Relaxed point defects in Ru4AlSi3 (P4/mmm)

Each is one defect in a periodic cell, named by the atoms that it adds and removes. Nearby atoms may have rearranged, and its site needn't be the most stable one. Unless it was free, the lattice is the bulk crystal's, which may come from another functional.

One interstitial H atom (Al4HRu16Si12), relaxed in r2SCAN with the lattice free:
33
Lattice="-0.0023 -8.1981 0 0 0 11.7568 -4.1806 4.0978 17.6353" pbc="T T T"
Ru -0.059 -6.143 1.573
Si -0.006 -4.091 2.95
Si -0.006 -0.008 2.948
Ru -0.036 -6.145 4.385
Ru -0.036 -6.145 7.369
Si -0.006 -4.091 8.805
Si -2.094 -2.048 8.836
Si -0.006 -0.008 8.807
Ru -0.059 -6.143 10.182
Ru -2.099 -4.078 10.253
Ru -2.092 -0.018 10.253
Al -0.011 -4.084 11.756
Si -2.107 -2.051 11.756
Al -0.026 -0.064 11.756
Si -2.146 2.054 11.756
Ru -2.099 -4.078 13.258
Ru -2.092 -0.018 13.259
Si -2.094 -2.048 14.675
Si -2.094 2.05 14.723
Ru -2.108 -4.055 16.131
Ru -2.101 -0.042 16.133
Si -2.092 -6.148 17.634
H -3.762 -2.324 17.634
Si -1.87 -2.034 17.634
Ru -2.108 -4.055 19.137
Ru -2.101 -0.042 19.135
Ru -4.158 2.041 19.148
Si -2.094 2.05 20.545
Ru -4.145 2.048 21.997
Al -4.179 -4.085 23.512
Al -4.181 -0.011 23.513
Ru -4.145 2.048 25.028
Ru -4.158 2.041 27.877
